Relaxed surfaces of BSi11VNb11 (Amm2)

Miller indices refer to the conventional cell with roughly a = 7.3 Å, b = 10.4 Å, c = 9.3 Å. A slab's termination, or an adsorbate's site, needn't be the most stable one. Unless it was free, the lattice is the bulk crystal's, which may come from another functional.

A (231) slab (5 B, 55 Nb, 55 Si and 5 V atoms), relaxed in r2SCAN with the first 31 atoms held:
120
Lattice="10.1471 0 0 3.7712 14.4331 0 0 0 25.4889" pbc="T T F"
Nb 2.967 1.769 10.729
B 7.281 9.632 10.741
Si 5.995 4.899 10.795
Si 11.719 7.389 10.795
Si 6.692 3.295 12.347
Si 2.292 5.663 12.306
Si 7.959 8.17 12.259
Si 9.242 12.882 12.297
Si 1.1 0.927 12.35
Si 3.513 10.509 12.355
Nb 8.689 1.597 12.462
V 4.193 3.926 12.496
Nb 9.933 6.421 12.48
Nb 5.462 8.79 12.498
Nb 11.191 11.216 12.474
Nb 6.741 13.58 12.468
Nb 7.926 10.716 12.838
Nb 5.361 1.144 12.908
Nb 6.821 5.907 13.018
Nb 3.582 13.137 12.971
Nb 1.248 3.426 13.094
Si 8.817 4.165 13.059
Si 4.318 6.516 13.102
Si 10.013 9.038 13.144
B 2.997 1.717 13.176
Nb 2.454 8.287 13.164
Si 5.483 11.416 13.23
Si 11.207 13.907 13.23
Si 3.675 0.254 14.694
Si 4.958 4.966 14.732
Si 11.927 12.181 14.74
Si 1.295 4.617 7.331
Si 7.083 6.919 7.311
Si 2.654 9.404 7.304
Si 3.902 14.232 7.267
Si 5.992 2.273 7.357
Si 8.329 11.832 7.383
Nb 7.863 0.525 7.827
Nb 3.457 2.869 7.844
Nb 10.314 10.062 7.838
Nb 5.897 12.504 7.848
Si 3.446 5.438 7.937
Nb 4.654 7.669 7.874
Si 9.156 7.775 7.902
Si 10.445 12.709 7.895
Si 2.182 0.702 8.004
V 8.961 5.122 7.984
Si 4.748 10.269 7.99
Nb 4.748 0.047 8.197
Nb 10.301 2.451 8.225
B 7.854 3.04 8.224
Nb 11.692 7.219 8.227
Nb 12.945 12.038 8.213
Nb 6.033 4.745 8.269
Nb 7.303 9.628 8.34
Si 8.492 1.685 9.89
Si 9.748 6.436 9.857
Si 5.389 8.873 9.948
Si 10.955 11.279 9.899
Si 6.598 13.645 9.895
Si 4.005 4.031 9.961
Nb 1.535 4.709 10.032
Nb 7.26 7.074 10.049
Nb 2.826 9.511 10.048
Nb 5.989 2.279 10.067
V 8.457 11.819 10.111
Nb 4.095 14.345 10.054
Nb 8.486 4.23 10.41
Nb 9.667 9.058 10.408
Nb 4.098 6.631 10.471
Nb 11.108 13.841 10.505
Nb 5.477 11.388 10.567
Si 4.85 0.009 10.687
Si 13.061 12.114 10.716
Si 10.546 2.543 10.771
Si 9.398 2.589 14.751
Si 10.745 7.432 14.76
Si 6.158 9.802 14.774
Nb 1.176 0.863 14.989
Nb 6.932 3.294 14.98
Nb 2.461 5.675 14.992
Nb 8.185 8.099 14.961
V 3.65 10.419 14.99
Nb 9.42 12.929 14.979
Nb 3.698 2.795 15.324
Nb 9.469 5.216 15.421
Nb 4.883 7.638 15.384
Nb 8.272 0.387 15.467
Si 5.726 1.055 15.521
Nb 10.874 9.948 15.497
Si 8.287 10.65 15.5
Nb 6.301 12.44 15.454
Si 6.955 5.884 15.59
B 2.518 8.222 15.587
Si 3.813 12.991 15.55
Si 1.225 3.43 15.656
Nb 3.829 0.282 17.24
V 9.426 2.556 17.201
Nb 5.061 5.087 17.262
Nb 10.767 7.534 17.262
Nb 6.342 9.923 17.265
Nb 12.03 12.333 17.262
Si 3.118 6.869 17.388
Si 7.639 4.407 17.512
Si 8.854 9.27 17.528
Nb 3.167 9.425 17.475
Si 4.397 11.653 17.549
Si 1.8 2.016 17.575
Nb 6.458 2.202 17.601
Nb 7.665 7.034 17.65
Nb 8.907 11.882 17.618
Si 10.201 14.105 17.58
Nb 4.249 14.289 17.632
Nb 1.966 4.634 17.654
B 8.344 0.562 17.783
Si 3.958 2.87 18.12
Si 5.192 7.725 18.131
Si 9.683 5.309 18.185
Si 10.933 10.145 18.224
Si 6.461 12.559 18.201

A (110) slab (4 B, 44 Nb, 44 Si and 4 V atoms), relaxed in r2SCAN with the first 36 atoms held:
96
Lattice="9.3239 0 0 0 12.7292 0 0 0 26.7869" pbc="T T F"
Si 0.672 1.06 11.314
Nb 7.976 7.444 11.341
Nb 3.314 1.121 11.399
Si 5.334 7.505 11.426
Si 3.887 3.676 11.801
Nb 1.307 3.567 11.878
Si 8.631 9.868 11.923
Nb 6.018 9.959 11.858
Nb 8 12.348 12.185
Si 5.416 12.444 12.346
Si 0.754 6.086 12.356
Nb 3.338 6.207 12.5
Nb 5.982 2.167 12.872
Si 8.546 2.167 12.872
V 1.406 8.531 12.872
B 4.008 8.531 12.872
Nb 3.338 10.855 13.244
Si 5.416 4.618 13.399
Si 0.754 10.976 13.388
Nb 8 4.715 13.56
Si 8.631 7.194 13.821
Si 3.887 0.657 13.944
Nb 1.307 0.767 13.866
Nb 6.018 7.103 13.886
Nb 3.314 3.213 14.346
Si 5.334 9.558 14.318
Si 0.672 3.273 14.431
Nb 7.976 9.618 14.403
Si 8.549 12.174 14.805
Si 3.97 5.636 14.928
Nb 1.356 5.728 14.863
Nb 5.969 12.064 14.883
Nb 3.338 8.116 15.189
Si 5.416 1.855 15.361
Si 0.754 8.212 15.35
Nb 8 1.975 15.505
Si 5.365 0.241 7.446
Si 8.629 2.991 7.63
Nb 7.845 0.583 7.828
Si 3.972 9.141 7.884
Nb 6.087 2.918 8.089
Nb 1.454 9.508 8.144
Si 5.357 5.442 8.196
Si 0.595 11.859 8.216
Si 3.799 1.63 8.529
Nb 3.228 11.783 8.524
Nb 7.895 5.42 8.588
Si 8.695 7.913 8.614
Nb 1.233 1.53 8.946
Nb 6.06 7.95 9.042
Si 5.514 10.542 9.029
Si 0.787 4.069 9.087
Nb 3.352 4.024 9.424
Nb 8.069 10.426 9.507
Si 3.877 6.567 9.645
V 6.19 0.091 9.949
B 8.661 0.054 9.944
Nb 1.309 6.411 9.966
Nb 7.951 2.42 10.283
Si 5.342 2.45 10.39
Si 0.747 8.841 10.43
Nb 3.311 8.96 10.532
Si 4.039 11.405 10.811
Nb 6.009 5.021 10.854
Nb 1.374 11.385 10.869
Si 8.592 4.887 10.956
Si 3.934 10.672 15.801
V 6.107 4.242 15.896
B 8.709 4.296 15.886
Nb 1.345 10.657 15.886
Nb 7.995 6.605 16.284
Si 0.654 0.406 16.365
Nb 3.279 0.387 16.395
Si 5.412 6.738 16.363
Nb 5.976 9.236 16.747
Nb 1.382 2.794 16.835
Si 3.977 2.927 16.858
Si 8.54 9.056 17.161
Nb 7.984 11.601 17.228
Nb 3.371 5.346 17.333
Si 0.745 5.202 17.493
Nb 1.408 7.736 17.729
Si 5.405 11.59 17.722
Nb 5.929 1.358 17.771
Nb 7.934 3.833 18.073
Si 4.06 7.783 18.138
Si 8.548 1.235 18.204
Nb 3.222 10.277 18.154
Si 0.699 10.308 18.53
V 1.592 12.723 18.512
Nb 6.159 6.121 18.622
Si 5.318 3.762 18.716
B 3.866 12.607 18.653
Si 8.674 6.45 18.912
Nb 3.261 2.013 19.078
Si 0.759 2.487 19.421

A (120) slab (3 B, 33 Nb, 33 Si and 3 V atoms), relaxed in r2SCAN with the first 24 atoms held:
72
Lattice="9.3239 0 0 -4.6619 9.0128 0 0 0 27.1807" pbc="T T F"
V 1.406 6.024 11.633
B 4.008 6.024 11.633
Si 0.754 3.548 11.961
Nb 3.338 3.709 12.057
Si 3.887 1.09 12.241
Nb 1.307 1.013 12.351
Si 5.334 7.474 12.654
Nb -1.348 7.559 12.714
Si -0.692 5.08 12.973
Nb 6.018 5.016 13.065
Si 5.416 2.511 13.433
Nb -1.323 2.655 13.553
Nb 5.982 0.024 13.755
Si 8.546 0.024 13.755
Nb 3.338 6.405 13.956
Si 0.754 6.55 14.076
Nb 1.356 4.045 14.444
Si 3.97 3.98 14.536
Nb 3.314 1.501 14.795
Si 0.672 1.586 14.855
Nb -3.354 8.048 15.158
Si -0.775 7.971 15.268
Nb -1.323 5.351 15.452
Si 5.416 5.513 15.548
Si 5.387 6.484 7.594
V -2.889 8.803 7.729
B -0.644 8.878 7.706
Si -0.709 3.998 7.92
Nb -1.36 6.737 7.945
Si 5.282 1.517 8.103
Nb 6.064 4.085 8.281
Si 3.919 8.099 8.436
Nb 7.887 1.617 8.643
Si 0.848 5.54 8.851
Nb 1.276 8.114 8.875
Si 3.855 3.08 9.313
Nb 3.376 5.674 9.368
Nb 1.262 3.076 9.59
Si 0.683 0.543 9.783
Nb 3.29 0.481 9.824
Nb -3.307 7.064 10.214
Si -0.65 6.917 10.325
Nb -1.389 4.479 10.539
Si 5.326 4.571 10.653
Nb 5.956 1.999 10.835
Si -0.791 1.951 11.078
Nb 3.351 8.335 11.175
Si 0.765 8.499 11.31
B -0.675 3.022 15.877
V 6.057 3.052 15.912
Si 5.426 0.559 16.161
Nb 7.995 0.721 16.347
Si 3.92 7.134 16.452
Nb 1.344 7.018 16.595
Si 0.65 4.489 16.836
Nb 3.287 4.569 16.973
Nb 1.364 2 17.311
Si 3.989 2.074 17.253
Nb -1.308 8.525 17.615
Nb 5.929 5.982 17.916
Si -3.893 8.526 17.912
Nb -1.321 3.408 18.138
Si -0.812 5.991 18.226
Nb 5.992 0.952 18.548
Si 5.462 3.507 18.647
Nb 3.221 7.431 18.873
Si 8.533 0.954 19.054
Nb 1.425 4.931 19.177
Si 0.67 7.541 19.247
Nb 3.181 2.594 19.563
Si 3.982 5.078 19.609
Si 0.627 2.618 19.877

A (001) slab (3 B, 33 Nb, 33 Si and 3 V atoms), relaxed in r2SCAN with the first 24 atoms held:
72
Lattice="7.3687 0 0 0 10.3795 0 0 0 27.4397" pbc="T T F"
Si 1.836 1.695 12.134
Si 5.533 1.695 12.134
Si 1.773 5.19 12.052
Si 5.596 5.19 12.052
Si 1.836 8.685 12.134
Si 5.533 8.685 12.134
Nb 3.684 0 12.699
Nb 0 3.438 12.735
Nb 3.684 3.473 12.687
Nb 0 6.941 12.735
Nb 3.684 6.907 12.687
V 0 0 12.785
Nb 1.649 1.68 14.718
Nb 5.72 1.68 14.718
Nb 1.877 5.19 14.694
Nb 5.491 5.19 14.694
Nb 1.649 8.7 14.718
Nb 5.72 8.7 14.718
Si 3.684 0 15.264
Si 3.684 3.338 15.267
Si 0 3.55 15.349
Si 0 6.829 15.349
Si 3.684 7.041 15.267
B 0 0 15.388
Si 1.847 0 7.399
Si 5.522 0 7.399
Si 1.783 3.555 7.434
Si 5.586 3.555 7.434
Si 1.783 6.825 7.434
Si 5.586 6.825 7.434
Nb 3.684 1.77 8.024
Nb 3.684 8.609 8.024
Nb 0 1.766 8.07
Nb 3.684 5.19 8.079
Nb 0 8.613 8.07
V 0 5.19 8.361
Nb 1.886 0 10.022
Nb 5.483 0 10.022
Nb 1.645 3.519 10.052
Nb 5.724 3.519 10.052
Nb 1.645 6.861 10.052
Nb 5.724 6.861 10.052
Si 3.684 1.852 10.58
Si 3.684 5.19 10.6
Si 3.684 8.528 10.58
Si 0 1.633 10.672
Si 0 8.747 10.672
B 0 5.19 10.785
Si 1.766 0 16.731
Si 5.602 0 16.731
Si 1.836 3.49 16.797
Si 5.533 3.49 16.797
Si 1.836 6.889 16.797
Si 5.533 6.889 16.797
V 0 5.19 17.31
Nb 3.684 1.702 17.355
Nb 0 1.753 17.411
Nb 3.684 5.19 17.398
Nb 0 8.626 17.411
Nb 3.684 8.677 17.355
Nb 1.871 0 19.359
Nb 5.498 0 19.359
Nb 1.729 3.548 19.365
Nb 5.64 3.548 19.365
B 0 5.19 19.437
Nb 1.729 6.831 19.365
Nb 5.64 6.831 19.365
Si 3.684 1.799 19.942
Si 3.684 8.58 19.942
Si 0 1.765 20.063
Si 3.684 5.19 20.077
Si 0 8.615 20.063
